Relaxed surfaces of YTa2NO5 (Pc)

Miller indices refer to the conventional cell with roughly a = 9.1 Å, b = 11.1 Å, c = 9.1 Å, beta = 110.2°. A slab's termination, or an adsorbate's site, needn't be the most stable one. Unless it was free, the lattice is the bulk crystal's, which may come from another functional.

A (10-1) slab (16 N, 80 O, 32 Ta and 16 Y atoms), relaxed in r2SCAN with the first 60 atoms held:
144
Lattice="10.4766 0 0 0 11.2277 0 0 0 30.3537" pbc="T T F"
N 0.594 0.479 12.809
O 5.848 0.463 12.799
O 1.971 6.077 12.784
N 7.204 6.095 12.795
O 6.583 3.051 13.014
O 1.305 3.164 12.986
O 1.205 8.692 12.968
O 6.459 8.685 13.01
Ta 8.045 4.464 13.187
Ta 10.273 10.083 13.227
Ta 2.775 4.398 13.28
Ta 5.485 6.79 13.312
Ta 4.932 10.051 13.294
Ta 2.362 1.127 13.366
Ta 7.641 1.223 13.361
Ta 0.204 6.848 13.479
O 3.829 2.58 13.604
O 9.175 8.104 13.634
O 3.967 8.181 13.606
O 9.085 2.47 13.681
O 4.582 5.153 13.807
O 9.814 5.157 13.831
N 3.223 10.758 13.831
O 8.441 10.757 13.805
O 1.67 1.542 15.2
O 6.917 1.487 15.168
Y 0.192 3.32 15.207
Y 5.43 3.298 15.187
O 2.263 4.4 15.155
O 7.441 4.38 15.206
N 0.929 7.113 15.193
O 6.093 7.124 15.195
Y 2.4 8.917 15.186
Y 7.59 8.878 15.177
O 0.277 10.002 15.199
O 5.593 10.011 15.178
N 9.817 5.132 16.548
O 4.584 5.151 16.536
N 3.207 10.748 16.561
O 8.461 10.764 16.551
O 3.818 2.535 16.72
O 3.918 8.064 16.738
O 9.072 2.543 16.762
O 9.196 8.176 16.766
Ta 0.182 6.764 16.94
Ta 2.409 1.145 16.98
Ta 7.545 1.177 17.046
Ta 5.388 6.83 17.032
Ta 8.098 4.438 17.064
Ta 10.254 10.005 17.114
Ta 4.975 10.101 17.118
Ta 2.817 4.379 17.232
O 6.58 3.047 17.359
O 1.312 3.124 17.386
O 6.442 8.648 17.356
O 1.222 8.758 17.433
O 0.577 0.471 17.557
N 5.836 0.47 17.583
O 1.95 6.071 17.583
O 7.195 6.075 17.559
O 1.663 1.564 7.696
O 6.802 1.468 7.782
O 7.481 4.346 7.799
O 2.051 4.503 7.817
Y 5.669 3.269 7.926
Y 0.345 3.223 7.966
N 4.622 5.278 8.822
N 8.766 10.839 8.777
O 9.879 5.191 8.928
O 3.59 10.965 8.865
O 4.117 8.191 9.13
O 9.282 8.042 9.244
Ta 7.725 1.039 9.337
O 9.097 2.536 9.251
O 3.895 2.641 9.255
Ta 2.354 1.16 9.378
Ta 2.936 4.467 9.456
Ta 8.057 4.369 9.64
Ta 5.376 6.805 9.634
Ta 0.138 6.798 9.681
Ta 4.946 9.943 9.737
Ta 10.18 9.984 9.724
O 1.193 8.544 9.777
O 1.385 3.025 9.912
O 6.441 8.647 9.871
N 0.795 0.251 10.034
O 6.555 3.142 9.973
O 7.198 6.134 9.977
O 6.032 0.223 10.076
O 1.993 6.115 10.06
O 3.008 1.223 11.447
Y 10.232 2.295 11.444
O 3.51 4.167 11.439
O 4.731 6.773 11.405
O 10.062 6.758 11.43
Y 2.697 7.902 11.405
Y 7.998 7.899 11.411
O 4.197 9.7 11.407
O 8.174 1.184 11.456
Y 4.94 2.366 11.468
N 8.799 4.137 11.451
O 9.428 9.702 11.452
O 4.836 6.787 18.845
O 3 1.178 18.936
O 8.259 1.156 18.932
N 3.615 4.116 18.939
O 8.807 4.114 18.936
O 10.035 6.85 18.938
O 4.288 9.696 18.922
O 9.522 9.794 18.91
Y 5.098 2.324 19.014
Y 10.28 2.31 18.991
Y 2.836 7.87 18.982
Y 8.08 7.944 18.953
O 0.58 0.51 20.301
N 1.814 5.911 20.347
O 7.058 5.921 20.292
N 5.822 0.542 20.389
O 1.365 2.955 20.489
O 1.189 8.651 20.455
O 6.432 8.669 20.474
O 6.593 3.109 20.569
Ta 2.863 4.371 20.64
Ta 8.101 4.357 20.633
Ta 2.407 1.207 20.693
Ta 7.625 1.174 20.737
Ta 5.022 10.084 20.839
Ta 10.102 10.091 20.94
Ta 0.22 6.782 20.983
O 8.968 2.608 21.123
O 3.919 8.137 21.115
O 9.15 8.274 21.123
Ta 5.434 6.766 21.178
O 3.65 2.463 21.299
O 3.149 10.796 21.394
O 4.306 5.238 21.549
O 9.485 5.353 21.502
N 8.436 10.9 21.56
Y 2.233 8.825 22.405
Y 7.398 8.848 22.515
O 5.551 9.991 22.614
O 0.531 10.139 22.555
O 0.889 7.199 22.676
N 6.234 7.057 22.761

A (010) slab (8 N, 40 O, 16 Ta and 8 Y atoms), relaxed in r2SCAN:
72
Lattice="9.1451 0 0 -3.158 8.5974 0 0 0 25.6132" pbc="T T F"
N 0.842 1.962 7.677
O 7.6 3.537 7.784
O 3.712 6.193 7.822
O 1.455 7.818 7.796
N 4.739 3.509 8.031
O -1.39 7.784 7.994
O 7.361 0.747 8.138
O 1.193 5.067 8.151
Ta 0.241 0.429 8.299
Ta 6.299 2.476 8.418
Ta 3.205 4.556 8.428
Ta 0.151 6.743 8.441
Y 0.146 3.438 9.313
Y 3.141 7.74 9.32
O -1.037 5.593 9.735
O 5.119 1.257 9.828
O 2.49 3.107 9.792
O 5.499 7.362 9.812
O 0.524 1.127 10.135
O 6.947 3.019 10.208
O 3.523 5.404 10.215
O 0.781 7.352 10.181
Y 2.913 1.002 10.531
Y 5.95 5.22 10.495
O 0.981 4.688 11.228
O 7.126 0.401 11.275
Ta 5.78 8.252 11.549
Ta 5.897 1.871 11.586
O 4.726 3.47 11.569
Ta 2.797 4.14 11.644
Ta -0.258 6.182 11.65
O -1.392 7.882 11.572
N -1.68 5.069 12.324
O 4.496 0.82 12.383
O 2.254 2.352 12.356
N 5.273 6.623 12.359
O -0.076 0.82 13.23
O 6.827 2.352 13.257
N 2.893 5.069 13.289
N 0.701 6.623 13.255
Ta 1.325 1.871 14.027
O 0.153 3.47 14.044
Ta 7.369 4.14 13.969
Ta 4.314 6.182 13.964
O 3.18 7.882 14.041
Ta 1.208 8.252 14.064
O 2.554 0.401 14.338
O 5.554 4.688 14.385
Y 7.485 1.002 15.082
Y 1.378 5.22 15.118
O 2.374 3.019 15.406
O -1.05 5.404 15.398
O 5.353 7.352 15.433
O 5.096 1.127 15.478
O 0.547 1.257 15.786
O 7.062 3.107 15.822
O 0.926 7.362 15.801
O 3.536 5.593 15.878
Y 4.718 3.438 16.301
Y -1.431 7.74 16.293
Ta 1.727 2.476 17.195
Ta -1.367 4.556 17.185
Ta 4.723 6.743 17.172
Ta 4.814 0.429 17.315
O 2.788 0.747 17.475
O 5.765 5.067 17.462
N 0.167 3.509 17.582
O 3.183 7.784 17.619
O 3.028 3.537 17.829
O -0.86 6.193 17.791
O 6.028 7.818 17.817
N 5.414 1.962 17.936

A (10-1) slab (16 N, 80 O, 32 Ta and 16 Y atoms), relaxed in r2SCAN with the first 55 atoms held:
144
Lattice="10.4766 0 0 0 11.2277 0 0 0 28.9798" pbc="T T F"
O 3.845 2.543 11.629
O 9.168 8.064 11.605
O 3.97 8.176 11.633
Ta 7.66 1.145 11.846
Ta 5.432 6.764 11.806
Ta 2.319 1.177 11.913
Ta 2.872 4.438 11.93
Ta 0.162 6.83 11.898
Ta 5.028 10.005 11.98
Ta 10.226 10.101 11.984
Ta 8.067 4.379 12.098
O 1.354 3.047 12.225
O 1.216 8.648 12.223
O 6.562 3.124 12.252
O 6.472 8.758 12.3
N 0.61 0.47 12.449
O 5.828 0.471 12.423
O 1.969 6.075 12.425
O 7.201 6.071 12.449
O 2.98 1.217 13.797
O 8.14 1.226 13.818
Y 4.977 2.35 13.795
Y 10.264 2.31 13.805
O 3.48 4.104 13.814
N 8.793 4.115 13.812
O 4.827 6.848 13.825
O 10.126 6.828 13.773
Y 2.817 7.93 13.805
Y 8.056 7.908 13.825
O 4.304 9.74 13.786
O 9.534 9.685 13.818
N 0.594 0.479 15.179
O 5.848 0.463 15.17
O 1.971 6.077 15.155
N 7.204 6.095 15.166
O 1.205 8.692 15.339
O 6.583 3.051 15.385
O 1.305 3.164 15.357
O 6.459 8.685 15.381
Ta 8.045 4.464 15.558
Ta 10.273 10.083 15.598
Ta 2.362 1.127 15.737
Ta 7.641 1.223 15.732
Ta 2.775 4.398 15.651
Ta 5.485 6.79 15.683
Ta 4.932 10.051 15.665
Ta 0.204 6.848 15.85
O 3.829 2.58 15.975
O 9.175 8.104 16.005
O 3.967 8.181 15.977
O 9.085 2.47 16.052
O 4.582 5.153 16.178
O 9.814 5.157 16.201
N 3.223 10.758 16.201
O 8.441 10.757 16.176
O 0.974 0.227 7.435
N 6.054 0.302 7.441
O 1.785 2.914 7.396
O 6.948 3.011 7.397
N 1.803 5.836 7.402
O 6.999 5.877 7.441
O 6.412 8.637 7.714
O 1.268 8.611 7.764
Ta 7.521 1.255 8.243
Ta 2.757 4.445 8.154
Ta 7.976 4.418 8.183
Ta 5.187 10.08 8.201
Ta 10.375 10.072 8.219
Ta 2.396 1.292 8.285
O 9.679 5.363 8.33
Ta 0.45 6.907 8.253
Ta 5.581 6.933 8.339
N 8.699 10.946 8.34
O 4.519 5.197 8.361
O 9.374 8.26 8.411
O 3.375 10.82 8.412
O 4.057 8.181 8.507
O 3.899 2.465 8.644
O 9.1 2.703 8.554
O 1.597 1.527 9.94
O 2.109 4.387 9.945
O 7.34 4.419 9.912
Y 7.781 8.924 9.943
O 6.837 1.534 9.99
O 1.059 7.073 10.008
N 6.269 7.129 10.021
Y 2.511 8.898 9.987
O 0.485 10.056 10.001
O 5.705 10.087 10.012
Y 0.069 3.294 10.085
Y 5.35 3.296 10.12
O 3.267 10.797 11.249
N 4.53 5.184 11.264
O 9.807 5.181 11.252
N 8.493 10.787 11.29
O 9.021 2.551 11.5
O 2.258 4.432 17.437
O 1.698 1.538 17.5
O 6.919 1.453 17.478
O 7.477 4.37 17.49
N 0.907 7.097 17.524
O 6.091 7.094 17.493
Y 7.562 8.899 17.543
O 0.255 10.006 17.49
O 5.573 10.009 17.481
Y 0.236 3.331 17.582
Y 5.477 3.298 17.582
Y 2.349 8.932 17.568
O 8.437 10.711 18.831
O 4.619 5.087 18.884
N 9.833 5.078 18.887
N 3.22 10.699 18.878
O 9.096 2.511 19.024
O 3.901 8.012 19.015
O 9.18 8.134 19.025
O 3.856 2.52 19.063
Ta 2.426 1.08 19.413
Ta 0.186 6.677 19.393
Ta 5.394 6.757 19.424
Ta 7.552 1.096 19.496
Ta 8.155 4.372 19.554
Ta 4.915 10.042 19.631
Ta 10.169 9.978 19.573
O 6.594 2.991 19.687
O 1.343 3.076 19.713
O 6.434 8.602 19.665
Ta 2.914 4.328 19.771
O 1.21 8.751 19.761
O 0.579 0.429 19.938
O 1.949 6.045 20.045
O 7.184 6.023 19.972
N 5.871 0.388 20.089
Y 10.138 2.348 20.992
Y 2.908 7.897 21.026
Y 8.183 7.9 21.006
O 8.388 1.127 21.147
Y 4.842 2.272 21.1
O 2.985 1.162 21.186
O 4.765 6.784 21.157
O 9.988 6.849 21.18
O 9.402 9.667 21.211
O 8.767 3.981 21.26
O 4.218 9.551 21.281
N 3.598 4.03 21.394

A (110) slab (16 N, 80 O, 32 Ta and 16 Y atoms), relaxed in r2SCAN with the first 72 atoms held:
144
Lattice="9.1451 0 0 -3.158 14.1413 0 0 0 30.5393" pbc="T T F"
N 6.695 1.553 11.98
O 4.572 10.954 12.23
Y 7.327 6.558 12.29
N 6.684 8.9 12.322
N 6.492 4.389 12.426
Ta 1.238 8.111 12.372
O -0.109 3.241 12.64
O 4.823 6.553 12.654
Ta 2.648 11.247 12.679
O -1.211 13.656 12.742
Ta 2.925 1.306 12.757
Y 5.712 12.85 12.842
Ta 4.671 4.412 12.891
O 0.748 11.833 12.933
O 3.287 13.192 12.971
O 0.322 6.098 13.093
O 4.464 2.515 13.196
O 2.65 4.841 13.485
O 0 9.022 13.71
O -1.807 11.309 13.934
O 8.51 0.651 14.105
O 2.272 7.606 14.103
Ta -1.924 9.379 14.109
Y 6.081 1.005 14.245
N 1.919 2.008 14.248
O 3.925 0.07 14.423
Ta 0.098 2.452 14.392
Ta -0.321 12.611 14.385
O 6.926 7.304 14.476
O 2.765 10.574 14.497
Ta 1.403 5.75 14.668
O 5.32 9.471 14.741
O 5.11 4.923 14.827
Y 4.485 7.285 14.864
O 7.222 2.913 14.961
O 5.072 12.26 15.162
O 0.537 4.188 15.39
O -1.607 13.529 15.577
Y 1.139 9.119 15.7
O 0.5 11.512 15.734
O 0.299 6.973 15.783
Ta 4.251 10.67 15.872
O 4.895 2.207 16.073
Ta 5.976 3.818 16.147
O 2.869 5.869 16.066
O -1.285 9.154 16.063
Ta 5.645 13.909 16.208
O 6.92 0.333 16.292
Y 2.754 1.312 16.307
O 0.251 1.665 16.398
Ta 7.551 7.059 16.444
O 3.362 8.811 16.452
O 7.441 5.137 16.626
O 5.651 7.422 16.823
O 2.965 11.582 17.068
N 1.185 13.924 17.322
O 5.339 10.289 17.426
O 2.353 3.228 17.597
O 4.872 4.576 17.619
Ta 1.073 12.091 17.6
Y -0.087 3.607 17.68
Ta 5.811 0.986 17.828
O 6.845 2.788 17.792
Ta 2.978 5.191 17.874
O 0.779 9.831 17.904
N 5.757 13.163 17.905
N -1.035 7.545 18.221
Ta 4.34 8.359 18.185
O -0.81 12.025 18.167
O 1.078 5.463 18.324
Y -1.649 9.874 18.282
N 2.111 0.732 18.577
O 7.648 4.132 7.581
O -2.152 11.928 7.842
Y 7.436 1.979 8.308
O 2.113 2.456 8.353
O -0.879 6.836 8.385
O 8.962 0.363 8.451
O 0.994 9.458 8.793
Ta 7.361 5.21 9.031
O 6.095 0.562 9.232
Ta 6.178 12.682 9.176
Ta -0.477 8.437 9.316
O 4.829 11.204 9.407
O -2.064 9.368 9.501
Ta 1.337 1.508 9.59
Y 2.885 10.211 9.625
O 6.49 3.506 9.735
O -1.256 13.784 9.717
O 5.849 6.198 9.878
O -0.328 2.462 9.961
N 4.396 8.614 10.411
O -0.613 5.061 10.517
O 2.258 12.087 10.723
Ta 4.238 6.772 10.86
Ta 5.836 9.928 10.918
O -2.223 11.671 10.916
O 4.923 13.539 10.89
Y -0.046 12.57 10.995
Ta 3.064 14.098 10.975
N -0.213 7.878 11.085
O 3.836 4.696 11.154
O 2.32 6.784 11.188
N 2.108 2.201 11.304
Ta 7.473 3.108 11.385
Y 1.526 4.53 11.528
O 4.267 0.216 11.568
N 2.139 9.621 11.747
N 3.551 6.796 18.814
O 4.552 2.06 18.982
Y 4.162 11.874 19.063
N 6.693 0.086 19.242
Ta -1.875 13.338 19.158
O 5.906 8.554 19.404
N 3.377 9.586 19.437
O 1.781 11.713 19.4
Y 5.687 3.874 19.54
Ta 2.558 2.345 19.574
O 7.847 4.747 19.617
O 0.709 2.884 19.665
Ta -0.352 6.506 19.744
Ta 1.493 9.719 19.655
O 3.382 4.333 19.853
O 6.405 11.274 19.98
O 1.213 7.812 20.134
O 5.975 13.9 20.604
O 6.909 2.647 20.835
O -0.057 10.224 20.838
O -0.821 12.91 20.793
Y 2.725 6.233 20.886
Ta 7.475 0.773 20.952
O 0.774 5.264 21.118
N -1.532 7.101 21.099
Ta 6.051 8.051 21.243
O 2.71 1.728 21.315
Ta -0.529 3.713 21.374
Ta -1.595 11.205 21.537
O 4.587 7.002 21.75
O -0.141 1.883 22.067
Y 1.413 0.278 22.239
O 6.514 9.635 22.16
O 3.523 13.976 22.183
O 7.88 4.422 22.771
O -1.874 12.284 22.996

A (001) slab (16 N, 80 O, 32 Ta and 16 Y atoms), relaxed in r2SCAN with the first 83 atoms held:
144
Lattice="9.159 0 0 0 11.2277 0 0 0 33.5559" pbc="T T F"
O 0.422 3.124 11.942
O 0.332 8.758 11.896
O 5.041 8.181 11.951
Ta 1.384 1.145 12.608
O 5.229 5.153 12.57
O 0.627 6.071 12.578
Ta 5.85 10.051 12.563
O 6.781 0.463 13.029
Ta 6.152 6.79 13.026
N 2.184 10.748 13.022
Ta 1.411 4.379 13.087
O 2.404 2.535 13.614
O 2.446 8.064 13.706
O 6.958 8.685 13.651
O 7.026 3.051 13.755
O 0.044 1.226 14.132
Y 4.585 3.298 14.055
O 2.994 5.151 14.136
N 7.561 6.095 14.139
Y 9.148 7.908 14.067
O 4.685 10.011 14.185
O 4.958 7.124 14.604
N 0.423 4.115 14.664
Ta 7.348 1.223 14.821
Ta 2.742 10.101 14.79
Ta 7.722 4.464 15.053
Ta 3.049 6.83 15.079
O 5.453 1.487 15.263
O 0.842 9.685 15.275
O 5.721 4.38 15.714
O 1.219 6.828 15.734
O 7.443 10.757 15.73
N 2.854 0.47 15.762
Y 5.831 8.878 15.82
Y 1.272 2.31 15.865
O 3.387 8.648 16.129
O 7.914 2.47 16.188
O 3.465 3.047 16.243
O 8.005 8.104 16.234
Ta 4.274 1.177 16.855
O 8.209 5.157 16.87
O 3.653 6.075 16.862
Ta 8.967 10.083 16.9
N 0.608 0.479 17.314
Ta 4.576 4.438 17.318
O 5.204 10.764 17.322
Ta 8.993 6.848 17.379
O 5.381 2.543 17.943
O 0.827 8.692 17.906
O 0.87 3.164 17.998
O 5.449 8.176 18.047
Y 3.008 7.93 18.347
Y 7.572 3.32 18.36
N 5.985 5.132 18.431
O 1.418 6.077 18.428
O 7.626 10.002 18.425
O 3.109 1.217 18.477
O 3.382 4.104 18.896
N 8.005 7.113 18.956
Ta 1.165 1.127 19.082
Ta 5.771 10.005 19.113
Ta 6.146 6.764 19.345
Ta 1.472 4.398 19.371
O 8.425 1.542 19.567
O 3.876 9.74 19.556
O 5.867 0.471 20.022
O 8.801 4.4 20.026
O 4.145 6.848 20.006
Y 4.254 2.35 20.112
N 1.277 10.758 20.054
Y 8.854 8.917 20.157
O 1.811 2.58 20.421
O 6.428 3.124 20.526
O 1.888 8.181 20.536
O 6.338 8.758 20.48
Ta 2.697 10.051 21.147
Ta 7.39 1.145 21.192
O 2.076 5.153 21.154
O 6.633 6.071 21.163
O 3.628 0.463 21.614
Ta 2.999 6.79 21.61
N 8.19 10.748 21.606
Ta 7.417 4.379 21.671
O 2.797 8.097 7.453
O 2.334 5.096 8.339
O 7.058 6.108 8.277
O 8.84 3.092 8.412
N 3.858 0.132 8.488
Ta 3.011 9.719 8.547
Ta 3.067 6.665 8.818
Ta 7.797 4.541 8.961
O 3.957 3.03 9.485
O 8.58 8.244 9.527
O 4.23 8.682 9.49
Y 1.603 3.346 9.684
O 4.665 5.98 9.738
Y 6.3 7.719 9.746
O 1.539 10.032 9.716
O 6.195 1.209 9.992
N 0.084 5.139 9.99
Ta 4.366 1.029 10.165
O 6.601 3.986 10.315
N 2.026 7.233 10.272
Ta 8.898 9.907 10.609
Ta 4.581 4.226 10.828
Ta 0.198 6.811 10.778
O 2.376 1.488 10.932
O 7.032 9.749 10.9
O 9 0.455 11.369
O 2.782 4.461 11.407
O 7.342 6.832 11.431
N 4.455 10.753 11.445
Y 7.307 2.198 11.592
Y 2.958 8.939 11.683
O 4.948 2.615 11.883
O 8.42 7.983 22.131
O 3.866 3.12 22.188
O 8.406 2.529 22.266
O 3.788 8.685 22.273
Y 1.485 3.458 22.624
Y 5.986 7.795 22.632
O 6.035 1.168 22.691
O 9.041 5.105 22.727
O 1.469 10.053 22.703
N 4.377 6.083 22.759
O 1.841 7.098 23.233
N 6.464 4.186 23.283
Ta 4.196 1.091 23.439
Ta 8.433 9.986 23.408
Ta 4.438 4.32 23.528
Ta 8.989 6.911 23.529
O 2.192 1.582 23.745
O 6.714 9.503 23.735
O 7.305 6.746 24.204
N 8.526 0.414 24.325
O 2.723 4.333 24.262
O 4.068 10.757 24.307
Y 7.218 2.36 24.363
Y 2.429 9.146 24.351
O 0.211 8.591 24.566
O 4.881 2.44 24.655
Ta 0.946 1.057 25.113
O 9.144 2.586 25.631
O 1.694 10.776 25.867

A (11-1) slab (16 N, 80 O, 32 Ta and 16 Y atoms), relaxed in r2SCAN with the first 60 atoms held:
144
Lattice="10.4766 0 0 -5.2261 13.5048 0 0 0 27.5828" pbc="T T F"
O 1.691 9.538 11.488
O -3.556 9.566 11.545
Ta -2.451 13.007 11.536
Ta 2.819 13.114 11.496
Ta 5.028 6.204 11.6
N -2.02 7.129 11.553
O 3.235 7.148 11.554
Ta -0.251 6.282 11.657
Y 8.056 3.435 11.969
Y 2.817 3.465 11.964
O 1.971 1.174 12.056
N 7.204 1.183 12.076
O -0.644 13.342 12.393
O 4.588 13.332 12.415
Y 0.204 11.033 12.51
Y 5.443 11.04 12.539
Ta -2.817 8.247 12.804
Ta 5.485 1.474 12.892
N 0.61 7.351 12.931
O 5.828 7.366 12.91
Ta 2.319 8.236 12.877
O -0.943 4.917 12.951
O 4.304 4.98 12.955
Ta 0.204 1.429 13.063
O 2.214 11.922 13.127
O -2.963 11.967 13.096
O -1.408 9.547 13.361
O 3.845 9.53 13.4
O 1.205 3.246 13.663
O 6.459 3.216 13.694
O 9.175 2.387 13.889
O 3.967 2.466 13.909
O 1.354 9.618 14.176
O 6.562 9.667 14.242
O -2.336 7.219 14.488
O 2.98 7.223 14.466
N 0.929 0.696 14.635
O 6.093 0.704 14.643
Ta 4.932 4.195 14.689
Ta -0.204 4.258 14.651
Ta 2.872 10.938 14.704
O -0.642 11.824 14.661
N 4.591 11.802 14.661
Ta -2.409 10.796 14.811
Y -0.213 8.127 15.08
Y 4.977 8.165 15.095
N 0.594 5.841 15.206
O 5.848 5.833 15.189
N 3.223 4.484 15.528
O 8.441 4.497 15.506
Y 2.4 2.201 15.632
Y 7.59 2.173 15.603
Ta 5.432 12.941 15.893
Ta 2.362 6.07 16.028
O -3.276 12.007 16.043
O 1.969 12.024 16.025
Ta 0.162 12.944 16.007
Ta 7.641 6.152 16.078
N -1.684 9.624 16.089
O 3.48 9.614 16.085
O 0.221 7.632 7.241
O 5.209 7.805 7.151
O 1.398 0.461 7.921
O 6.58 0.381 7.981
N 4.156 2.587 8.176
O 9.456 2.616 8.346
N 6.193 4.835 8.331
O 3.321 11.238 8.333
O -1.875 11.273 8.321
O 0.968 4.729 8.454
Ta 2.698 1.546 8.741
Ta 7.878 1.473 8.726
Ta -0.204 8.529 8.673
Ta 4.98 8.594 8.674
O 0.739 10.233 8.805
N 5.978 10.231 8.773
Y 5.226 12.386 8.813
Y -0.109 12.367 8.911
N -2.099 8.506 9.033
O 3.075 8.584 9.165
Ta 5.284 3.669 9.351
Y 2.249 6.147 9.416
Y 7.515 6.207 9.386
Ta 0.03 3.613 9.599
Ta -2.755 10.24 9.605
O 3.596 0.284 9.841
N 8.789 0.259 9.798
Ta 2.515 10.413 9.758
O 6.975 2.615 9.866
O 1.807 2.67 9.929
O 0.418 7.308 10.016
O 5.577 7.315 10.01
O -1.346 4.833 10.199
O 3.933 4.925 10.269
O 1.405 12.035 10.557
O -3.892 12.213 10.573
O 3.881 11.179 10.912
O -1.378 11.32 10.865
O 1.189 4.986 11.07
O 6.461 5.035 11.171
O -0.412 2.569 11.338
O 4.746 2.496 11.422
O 0.341 3.104 16.27
O 5.669 3.156 16.273
O 3.915 0.56 16.44
O 9.23 0.658 16.539
O 6.543 7.874 16.748
O 1.254 7.952 16.806
O -1.449 6.985 17.088
O 3.724 7.191 17.103
O 6.487 0.773 17.315
O 1.282 0.799 17.463
O -0.301 11.804 17.645
O 8.625 3.054 17.692
Ta 2.688 8.925 17.745
O 6.817 5.464 17.81
Ta -2.574 9.058 17.774
O 4.839 11.755 17.755
N 3.443 3.077 17.863
O 1.628 5.486 17.87
Ta -0.095 2.029 18.023
Y 2.968 12.944 18.117
Ta 5.183 2.119 18.164
Y -2.288 12.953 18.162
O 2.122 10.756 18.264
N -3.058 10.787 18.385
Y -0.021 6.875 18.709
Y 5.204 6.903 18.707
Ta 2.541 4.206 18.95
Ta 7.736 4.179 18.86
O -1.034 8.888 18.935
O 4.163 8.953 18.949
Ta 0.297 10.384 18.947
Ta 5.595 10.446 19.061
O 4.339 0.806 19.157
O 9.415 0.945 19.153
O 6.576 8.521 19.234
O 1.399 8.598 19.233
O 0.903 3.101 19.259
N 6.248 3.129 19.397
O -1.473 5.32 19.656
O 3.775 5.402 19.688
O 0.184 11.201 20.455
O 5.458 11.266 20.578
